Relaxed structures: Cmcm SrSn(010) on I4/mmm Li2CN2(101)

3 cells of SrSn(010) on 4 of Li2CN2(101), with [100] along [11-1]; the film is strained by +0.9% and −0.5% in the plane and +0.1% along its normal. The learned potential PET-MAD placed the film on the substrate, for up to three pairs of terminations. DFT then relaxed up to 6 Å on each side of the interface, with the rest of the substrate held and the rest of the film rigid, and the same atoms of each slab alone.

The interface (24 C, 48 Li, 48 N, 12 Sn and 12 Sr atoms), relaxed in r2SCAN+rVV10:
144
Lattice="-1.8176 4.7268 0 -12.7232 -4.7268 0 0 0 43.2" pbc="T T F"
Li -10.906 -0.45 6.877
Li -7.27 -0.451 6.877
Li -3.635 -0.451 6.877
Li -1.818 4.276 6.877
N -12.721 -1.202 7.169
N -9.085 -1.202 7.169
N -5.45 -1.202 7.169
N -3.633 3.525 7.169
C -12.722 -2.346 7.595
C -9.087 -2.346 7.595
C -7.269 2.38 7.595
C -3.634 2.38 7.595
N -12.723 -3.498 8.03
N -10.906 1.228 8.03
N -7.27 1.228 8.03
N -3.635 1.228 8.03
Li -12.722 0.399 8.431
Li -9.087 0.399 8.431
Li -5.452 0.399 8.431
Li -1.817 0.399 8.431
Li -12.726 -3.586 10.091
Li -10.908 1.141 10.091
Li -7.273 1.141 10.091
Li -3.638 1.141 10.091
N -12.725 0.27 10.483
N -9.089 0.27 10.483
N -5.454 0.27 10.483
N -1.819 0.27 10.483
C -12.724 -0.865 10.944
C -9.089 -0.865 10.944
C -5.454 -0.865 10.944
C -3.636 3.862 10.944
N -12.723 -2 11.404
N -9.088 -2 11.404
N -5.453 -2 11.404
N -3.635 2.727 11.404
Li -10.906 -2.879 11.77
Li -9.088 1.848 11.77
Li -5.453 1.848 11.77
Li -1.818 1.848 11.77
Li -12.723 -2.18 13.448
Li -9.088 -2.18 13.448
Li -7.27 2.547 13.448
Li -3.635 2.547 13.448
N -10.906 -3.058 13.814
N -9.088 1.669 13.814
N -5.453 1.669 13.814
N -1.818 1.669 13.814
C -12.723 0.533 14.287
C -9.088 0.533 14.287
C -5.453 0.533 14.287
C -1.818 0.533 14.287
N -12.723 -0.603 14.76
N -9.088 -0.603 14.76
N -5.453 -0.602 14.76
N -1.818 -0.602 14.76
Li -10.906 -1.481 15.126
Li -7.27 -1.481 15.126
Li -5.453 3.246 15.126
Li -1.818 3.246 15.126
Li -12.723 -0.782 16.804
Li -9.088 -0.782 16.804
Li -5.453 -0.782 16.804
Li -3.635 3.945 16.804
N -10.906 -1.66 17.169
N -7.27 -1.66 17.169
N -5.453 3.067 17.169
N -1.818 3.067 17.169
C -10.906 -2.796 17.643
C -9.088 1.931 17.643
C -5.453 1.931 17.643
C -1.818 1.931 17.643
N -10.906 -3.931 18.116
N -9.088 0.795 18.116
N -5.453 0.795 18.116
N -1.818 0.795 18.116
Li -10.906 -0.083 18.482
Li -7.27 -0.083 18.482
Li -3.635 -0.083 18.482
Li -1.818 4.644 18.482
Li -12.723 0.616 20.159
Li -9.088 0.616 20.159
Li -5.453 0.616 20.159
Li -1.818 0.616 20.159
N -10.903 -0.269 20.525
N -7.272 -0.269 20.511
N -3.635 -0.24 20.518
N -1.819 4.502 20.56
C -10.911 -1.403 21
C -7.262 -1.402 20.981
C -5.444 3.346 20.971
C -1.829 3.357 21.01
N -5.438 2.207 21.427
N -10.912 -2.533 21.477
N -7.26 -2.536 21.454
N -1.837 2.216 21.461
Li -10.92 1.32 21.766
Li -7.209 1.329 21.776
Li -12.766 -3.338 21.887
Li -3.635 1.326 21.854
Li -8.922 1.846 23.473
Li -5.457 2.097 23.501
Li -10.951 -2.719 23.604
Li -1.909 2.21 23.564
Li -8.926 -1.521 23.777
N -7.16 1.023 23.763
N -10.88 1.302 23.774
N -3.659 1.23 23.905
N -12.802 -3.202 24.088
C -10.745 0.14 24.145
C -7.141 -0.123 24.212
C -3.757 0.081 24.34
C -0.127 0.311 24.331
N -10.616 -1.019 24.504
N -7.179 -1.271 24.632
N -1.981 3.859 24.635
N -3.85 -1.057 24.797
Li -12.637 -1.348 25.089
Li -7.324 2.446 25.217
Li -3.718 2.906 25.272
Sr -8.882 -1.921 26.925
Sr -0.438 1.01 27.229
Sr -4.562 -0.37 27.36
Sn -11.988 -0.458 27.789
Sn -7.624 1.177 27.814
Sn -3.424 2.679 28.034
Sn -9.836 0.41 29.63
Sn -13.994 -1.193 29.825
Sn -5.621 1.973 29.849
Sr -10.981 -2.752 30.397
Sr -6.842 -1.19 30.409
Sr -2.513 0.378 30.524
Sr -14.058 -1.197 33.198
Sr -9.817 0.379 33.198
Sr -5.576 1.954 33.198
Sn -11.024 -2.773 33.904
Sn -6.783 -1.197 33.904
Sn -2.542 0.378 33.904
Sn -13.147 -3.564 35.856
Sn -8.906 -1.988 35.856
Sn -4.665 -0.413 35.856
Sr -11.934 -0.412 36.366
Sr -7.693 1.164 36.366
Sr -3.452 2.739 36.366

The strained slab of Cmcm SrSn(010) alone (12 Sn and 12 Sr atoms), relaxed in r2SCAN+rVV10:
24
Lattice="-1.8176 4.7268 0 -12.7232 -4.7268 0 0 0 22.4" pbc="T T F"
Sr -13.164 -3.527 6.671
Sr -8.922 -1.952 6.671
Sr -4.681 -0.376 6.671
Sn -11.952 -0.377 7.179
Sn -7.711 1.198 7.179
Sn -3.47 2.774 7.179
Sn -14.071 -1.163 9.131
Sn -9.83 0.412 9.131
Sn -5.589 1.988 9.131
Sr -11.045 -2.738 9.842
Sr -6.804 -1.163 9.842
Sr -2.563 0.413 9.842
Sr -14.077 -1.165 12.561
Sr -9.836 0.411 12.561
Sr -5.595 1.986 12.561
Sn -11.043 -2.741 13.268
Sn -6.802 -1.165 13.268
Sn -2.561 0.41 13.268
Sn -13.167 -3.532 15.22
Sn -8.926 -1.956 15.22
Sn -4.684 -0.381 15.22
Sr -11.954 -0.38 15.729
Sr -7.713 1.196 15.729
Sr -3.472 2.772 15.729
